Relaxed surfaces of MgZr3N4 (Pm-3m)

Miller indices refer to the conventional cell with roughly a = 4.5 Å. A slab's termination, or an adsorbate's site, needn't be the most stable one. Unless it was free, the lattice is the bulk crystal's, which may come from another functional.

A (410) slab (10 Mg, 40 N and 30 Zr atoms), relaxed in r2SCAN with the first 28 atoms held:
80
Lattice="4.538 0 0 0 18.7108 0 0 0 26.0063" pbc="T T F"
Mg 0 1.101 11.352
N 2.269 1.101 11.352
N 0 10.456 11.352
Zr 2.269 10.456 11.352
Zr 0 8.255 11.903
N 2.269 8.255 11.903
N 0 17.61 11.903
Zr 2.269 17.61 11.903
N 0 6.053 12.453
Zr 2.269 6.053 12.453
Mg 0 15.409 12.453
N 2.269 15.409 12.453
Zr 0 3.852 13.003
N 2.269 3.852 13.003
N 0 13.208 13.003
Zr 2.269 13.208 13.003
N 0 1.651 13.553
Zr 2.269 1.651 13.553
Mg 0 11.006 13.553
N 2.269 11.006 13.553
N 0 8.805 14.104
Zr 2.269 8.805 14.104
Zr 0 18.16 14.104
N 2.269 18.16 14.104
Mg 0 6.604 14.654
N 2.269 6.604 14.654
N 0 15.959 14.654
Zr 2.269 15.959 14.654
N 0 16.271 7.495
Zr 2.269 16.18 7.579
N 0 4.799 8.001
Zr 2.269 4.786 8.146
Mg 0 14.212 8.141
N 2.269 14.245 8.106
N 2.269 2.751 8.566
N 0 12.094 8.631
Zr 2.269 12.067 8.697
Zr 0 2.76 8.759
N 0 0.567 9.182
Mg 0 9.935 9.185
N 2.269 9.925 9.15
Zr 2.269 0.643 9.267
N 2.269 17.041 9.578
Zr 0 17.085 9.574
N 0 7.809 9.744
Zr 2.269 7.84 9.752
Mg 0 5.653 10.066
N 2.269 5.545 10.188
Zr 2.269 14.847 10.321
N 0 14.865 10.302
N 0 3.289 10.832
Zr 2.269 3.339 10.801
N 2.269 12.641 10.761
Zr 0 12.661 10.833
N 0 4.409 15.201
Zr 2.269 4.407 15.217
Zr 0 13.757 15.165
N 2.269 13.762 15.281
Mg 0 2.202 15.692
N 2.269 2.187 15.76
N 0 11.514 15.836
Zr 2.269 11.481 15.926
Zr 0 9.264 16.171
N 2.269 9.296 16.336
Zr 2.269 18.637 16.423
N 0 18.693 16.411
Zr 2.269 7.094 16.737
N 0 7.143 16.83
Mg 0 16.422 16.778
N 2.269 16.488 16.791
Zr 0 4.945 17.285
Zr 2.269 14.339 17.352
N 0 14.386 17.365
N 2.269 5.026 17.498
Zr 2.269 2.799 17.797
N 0 2.776 17.9
N 2.269 12.305 17.881
Mg 0 12.368 17.878
Zr 0 0.781 18.383
N 2.269 0.719 18.54

A (410) slab (10 Mg, 40 N and 30 Zr atoms), relaxed in r2SCAN with the first 32 atoms held:
80
Lattice="4.538 0 0 0 18.7108 0 0 0 25.456" pbc="T T F"
N 0 6.053 10.802
Zr 2.269 6.053 10.802
Mg 0 15.409 10.802
N 2.269 15.409 10.802
Zr 0 3.852 11.352
N 2.269 3.852 11.352
N 0 13.208 11.352
Zr 2.269 13.208 11.352
N 0 1.651 11.903
Zr 2.269 1.651 11.903
Mg 0 11.006 11.903
N 2.269 11.006 11.903
N 0 8.805 12.453
Zr 2.269 8.805 12.453
Zr 0 18.16 12.453
N 2.269 18.16 12.453
Mg 0 6.604 13.003
N 2.269 6.604 13.003
N 0 15.959 13.003
Zr 2.269 15.959 13.003
N 0 4.403 13.553
Zr 2.269 4.403 13.553
Zr 0 13.758 13.553
N 2.269 13.758 13.553
Mg 0 2.201 14.104
N 2.269 2.201 14.104
N 0 11.557 14.104
Zr 2.269 11.557 14.104
N 0 0 14.654
Zr 2.269 0 14.654
Zr 0 9.355 14.654
N 2.269 9.355 14.654
N 0 0.369 7.449
Zr 2.269 0.383 7.589
Mg 0 9.612 7.57
N 2.269 9.678 7.568
N 2.269 17.057 8.017
N 0 7.591 8.087
Zr 2.269 7.642 8.096
Zr 0 17.055 8.2
Mg 0 5.494 8.646
N 0 14.84 8.609
N 2.269 5.483 8.659
Zr 2.269 14.898 8.732
N 2.269 12.696 9.117
N 0 3.381 9.185
Zr 2.269 3.405 9.192
Zr 0 12.75 9.268
Mg 0 1.242 9.519
Zr 2.269 10.513 9.514
N 2.269 1.117 9.647
N 0 10.498 9.597
N 2.269 8.242 10.17
Zr 2.269 17.647 10.248
Zr 0 8.222 10.279
N 0 17.579 10.274
Zr 2.269 7.15 15.136
Mg 0 16.501 15.143
N 0 7.148 15.155
N 2.269 16.488 15.212
Zr 0 4.927 15.852
N 2.269 4.955 15.886
Zr 2.269 14.203 15.877
N 0 14.265 15.852
Zr 2.269 2.647 16.201
N 0 2.7 16.263
Mg 0 11.984 16.254
N 2.269 12.05 16.299
Zr 0 0.537 16.727
Zr 2.269 9.911 16.746
N 0 9.9 16.84
N 2.269 0.604 16.935
Zr 2.269 17.089 17.241
Mg 0 7.782 17.316
N 0 17.062 17.346
N 2.269 7.751 17.357
Zr 0 15.072 17.833
N 0 5.717 17.939
Zr 2.269 5.815 17.878
N 2.269 15.019 17.99
